Relaxed structures: P63/mmc WSe2(0001) on F-43m BP(110)

8 cells of WSe2(0001) on 5 of BP(110), with [11-20] along [1-10]; the film is strained by −1.0% and −3.0% in the plane and +1.3% along its normal. The learned potential PET-MAD placed the film on the substrate, for up to three pairs of terminations. DFT then relaxed up to 6 Å on each side of the interface, with the rest of the substrate held and the rest of the film rigid, and the same atoms of each slab alone.

The interface (70 B, 70 P, 64 Se and 32 W atoms), relaxed in r2SCAN+rVV10:
236
Lattice="3.201 0 0 0 22.6348 0 0 0 61.44" pbc="T T F"
P 0.001 1.087 6.854
P 0.001 5.614 6.854
P 0.001 10.141 6.854
P 0.001 14.668 6.854
P 0.001 19.195 6.854
B 1.602 2.029 7.325
B 1.602 6.556 7.325
B 1.602 11.083 7.325
B 1.602 15.61 7.325
B 1.602 20.137 7.325
B 0 0.004 8.573
P 1.601 3.427 8.595
B 0 4.531 8.573
P 1.601 7.954 8.595
B 0 9.058 8.573
P 1.601 12.481 8.595
B 0 13.585 8.573
P 1.601 17.008 8.595
B 0 18.112 8.573
P 1.601 21.535 8.595
P 0.001 1.128 10.193
B 1.602 2.262 10.206
P 0.001 5.655 10.193
B 1.602 6.789 10.206
P 0.001 10.182 10.193
B 1.602 11.316 10.206
P 0.001 14.709 10.193
B 1.602 15.843 10.206
P 0.001 19.236 10.193
B 1.602 20.37 10.206
B 0 0 11.8
P 1.601 3.395 11.8
B 0 4.527 11.8
P 1.601 7.922 11.8
B 0 9.054 11.8
P 1.601 12.449 11.8
B 0 13.581 11.8
P 1.601 16.976 11.8
B 0 18.108 11.8
P 1.601 21.503 11.8
P 0 1.132 13.4
B 1.601 2.264 13.4
P 0 5.659 13.4
B 1.601 6.79 13.4
P 0 10.186 13.4
B 1.601 11.317 13.4
P 0 14.713 13.4
B 1.601 15.844 13.4
P 0 19.239 13.4
B 1.601 20.371 13.4
B 0 0 15.001
P 1.601 3.395 15.001
B 0 4.527 15.001
P 1.601 7.922 15.001
B 0 9.054 15.001
P 1.601 12.449 15.001
B 0 13.581 15.001
P 1.601 16.976 15.001
B 0 18.108 15.001
P 1.601 21.503 15.001
P 0 1.132 16.601
B 1.601 2.264 16.601
P 0 5.659 16.601
B 1.601 6.79 16.601
P 0 10.186 16.601
B 1.601 11.317 16.601
P 0 14.713 16.601
B 1.601 15.844 16.601
P 0 19.239 16.601
B 1.601 20.371 16.601
B 0 0 18.201
P 1.601 3.395 18.201
B 0 4.527 18.201
P 1.601 7.922 18.201
B 0 9.054 18.201
P 1.601 12.449 18.201
B 0 13.581 18.201
P 1.601 16.976 18.201
B 0 18.108 18.201
P 1.601 21.503 18.201
P 0 1.132 19.802
B 1.601 2.264 19.802
P 0 5.659 19.802
B 1.601 6.79 19.802
P 0 10.186 19.802
B 1.601 11.317 19.802
P 0 14.713 19.802
B 1.601 15.844 19.802
P 0 19.239 19.802
B 1.601 20.371 19.802
B 0 0 21.403
P 1.601 3.395 21.403
B 0 4.527 21.403
P 1.601 7.922 21.403
B 0 9.054 21.403
P 1.601 12.449 21.403
B 0 13.581 21.403
P 1.601 16.976 21.403
B 0 18.108 21.403
P 1.601 21.503 21.403
P 3.197 1.132 23.004
B 1.596 2.265 23.004
P 3.198 5.662 23.003
B 1.598 6.793 23.005
P 0.002 10.186 23.003
B 1.604 11.318 23.002
P 0.004 14.716 23.002
B 1.605 15.847 23.003
P 0.001 19.242 23.004
B 1.6 20.373 23.004
P 1.589 3.394 24.61
B 3.191 4.522 24.596
P 1.599 7.917 24.615
B 0.001 9.046 24.597
P 1.61 12.447 24.608
B 0.01 13.575 24.594
P 1.607 16.974 24.611
B 0.004 18.102 24.597
P 1.594 21.497 24.616
B 3.193 22.627 24.599
P 3.18 1.158 26.212
B 1.579 2.262 26.211
P 3.188 5.677 26.218
B 1.59 6.782 26.221
P 0.012 10.21 26.21
B 1.613 11.313 26.207
P 0.019 14.737 26.21
B 1.619 15.841 26.212
P 3.199 19.256 26.219
B 1.597 20.361 26.22
B 3.175 4.267 27.479
B 0.013 8.809 27.479
B 0.033 13.331 27.47
B 0.005 17.846 27.482
B 3.171 22.39 27.477
P 1.571 3.319 27.947
P 1.611 7.862 27.94
P 1.636 12.383 27.928
P 1.609 16.897 27.947
P 1.57 21.443 27.936
Se 0.919 0.792 31.232
Se 2.507 9.287 31.242
Se 2.506 14.929 31.244
Se 2.529 3.628 31.256
Se 0.905 6.438 31.252
Se 0.888 12.106 31.271
Se 0.903 17.777 31.252
Se 2.529 20.586 31.256
W 0.926 2.668 32.934
W 2.51 5.499 32.949
W 0.907 8.325 32.93
W 0.903 13.988 32.945
W 2.504 16.815 32.932
W 0.923 19.648 32.949
W 2.52 22.474 32.927
W 2.493 11.156 32.952
Se 0.92 0.788 34.617
Se 2.524 3.614 34.629
Se 0.908 6.453 34.633
Se 2.506 9.27 34.625
Se 0.894 12.11 34.641
Se 2.505 14.943 34.63
Se 0.907 17.763 34.626
Se 2.523 20.604 34.633
Se 0.908 2.658 37.881
Se 2.509 5.487 37.881
Se 0.908 8.317 37.881
Se 2.509 11.146 37.881
Se 0.908 13.975 37.881
Se 2.509 16.805 37.881
Se 0.908 19.634 37.881
Se 2.509 22.464 37.881
W 0.908 0.779 39.573
W 2.509 3.608 39.573
W 0.908 6.438 39.573
W 2.509 9.267 39.573
W 0.908 12.096 39.573
W 2.509 14.926 39.573
W 0.908 17.755 39.573
W 2.509 20.584 39.573
Se 0.908 2.657 41.263
Se 2.508 5.487 41.263
Se 0.908 8.316 41.263
Se 2.508 11.146 41.263
Se 0.908 13.975 41.263
Se 2.508 16.804 41.263
Se 0.908 19.634 41.263
Se 2.508 22.463 41.263
Se 0.905 0.771 44.516
Se 2.506 3.601 44.516
Se 0.905 6.43 44.516
Se 2.506 9.259 44.516
Se 0.905 12.089 44.516
Se 2.506 14.918 44.516
Se 0.905 17.747 44.516
Se 2.506 20.577 44.516
W 0.905 2.65 46.205
W 2.506 5.48 46.205
W 0.905 8.309 46.205
W 2.506 11.138 46.205
W 0.905 13.968 46.205
W 2.506 16.797 46.205
W 0.905 19.626 46.205
W 2.506 22.456 46.205
Se 0.906 0.771 47.894
Se 2.507 3.601 47.894
Se 0.906 6.43 47.894
Se 2.507 9.26 47.894
Se 0.906 12.089 47.894
Se 2.507 14.918 47.894
Se 0.906 17.747 47.894
Se 2.507 20.577 47.894
Se 0.913 2.658 51.211
Se 2.514 5.488 51.211
Se 0.913 8.317 51.211
Se 2.514 11.146 51.211
Se 0.913 13.976 51.211
Se 2.514 16.805 51.211
Se 0.913 19.634 51.211
Se 2.514 22.464 51.211
W 0.913 0.779 52.897
W 2.514 3.609 52.897
W 0.913 6.438 52.897
W 2.514 9.267 52.897
W 0.913 12.097 52.897
W 2.514 14.926 52.897
W 0.913 17.756 52.897
W 2.514 20.585 52.897
Se 0.915 2.659 54.587
Se 2.516 5.489 54.587
Se 0.915 8.318 54.587
Se 2.516 11.147 54.587
Se 0.915 13.976 54.587
Se 2.516 16.806 54.587
Se 0.915 19.635 54.587
Se 2.516 22.465 54.587

The strained slab of P63/mmc WSe2(0001) alone (64 Se and 32 W atoms), relaxed in r2SCAN+rVV10:
96
Lattice="3.201 0 0 0 22.6348 0 0 0 38.4" pbc="T T F"
Se 0.914 0.788 7.514
Se 2.514 3.617 7.514
Se 0.914 6.447 7.514
Se 2.514 9.276 7.514
Se 0.914 12.105 7.514
Se 2.514 14.935 7.514
Se 0.914 17.764 7.514
Se 2.514 20.593 7.514
W 0.914 2.667 9.202
W 2.515 5.496 9.202
W 0.914 8.325 9.202
W 2.515 11.155 9.202
W 0.914 13.984 9.202
W 2.514 16.813 9.202
W 0.914 19.643 9.202
W 2.515 22.472 9.202
Se 0.914 0.788 10.892
Se 2.515 3.617 10.892
Se 0.914 6.447 10.892
Se 2.515 9.276 10.892
Se 0.914 12.105 10.892
Se 2.514 14.934 10.892
Se 0.914 17.764 10.892
Se 2.515 20.593 10.892
Se 0.911 2.66 14.196
Se 2.511 5.489 14.196
Se 0.911 8.319 14.196
Se 2.511 11.148 14.196
Se 0.911 13.977 14.196
Se 2.511 16.807 14.196
Se 0.911 19.636 14.196
Se 2.511 22.465 14.196
W 0.911 0.781 15.887
W 2.512 3.61 15.887
W 0.911 6.439 15.887
W 2.512 9.269 15.887
W 0.911 12.098 15.887
W 2.512 14.928 15.887
W 0.911 17.757 15.887
W 2.512 20.586 15.887
Se 0.911 2.659 17.578
Se 2.511 5.489 17.578
Se 0.911 8.318 17.578
Se 2.511 11.147 17.578
Se 0.911 13.977 17.578
Se 2.511 16.806 17.578
Se 0.911 19.635 17.578
Se 2.511 22.465 17.578
Se 0.908 0.773 20.831
Se 2.509 3.602 20.831
Se 0.908 6.432 20.831
Se 2.509 9.261 20.831
Se 0.908 12.09 20.831
Se 2.509 14.92 20.831
Se 0.908 17.749 20.831
Se 2.509 20.578 20.831
W 0.908 2.652 22.52
W 2.508 5.481 22.52
W 0.908 8.311 22.52
W 2.508 11.14 22.52
W 0.908 13.97 22.52
W 2.508 16.799 22.52
W 0.908 19.628 22.52
W 2.508 22.457 22.52
Se 0.909 0.773 24.209
Se 2.51 3.603 24.209
Se 0.909 6.432 24.209
Se 2.51 9.261 24.209
Se 0.909 12.091 24.209
Se 2.51 14.92 24.209
Se 0.909 17.749 24.209
Se 2.51 20.579 24.209
Se 0.916 2.66 27.526
Se 2.517 5.49 27.526
Se 0.916 8.319 27.526
Se 2.517 11.148 27.526
Se 0.916 13.978 27.526
Se 2.517 16.807 27.526
Se 0.916 19.636 27.526
Se 2.517 22.466 27.526
W 0.916 0.781 29.212
W 2.516 3.611 29.212
W 0.916 6.44 29.212
W 2.516 9.269 29.212
W 0.916 12.099 29.212
W 2.516 14.928 29.212
W 0.916 17.757 29.212
W 2.516 20.587 29.212
Se 0.918 2.661 30.902
Se 2.518 5.49 30.902
Se 0.918 8.32 30.902
Se 2.518 11.149 30.902
Se 0.918 13.978 30.902
Se 2.518 16.808 30.902
Se 0.918 19.637 30.902
Se 2.518 22.466 30.902
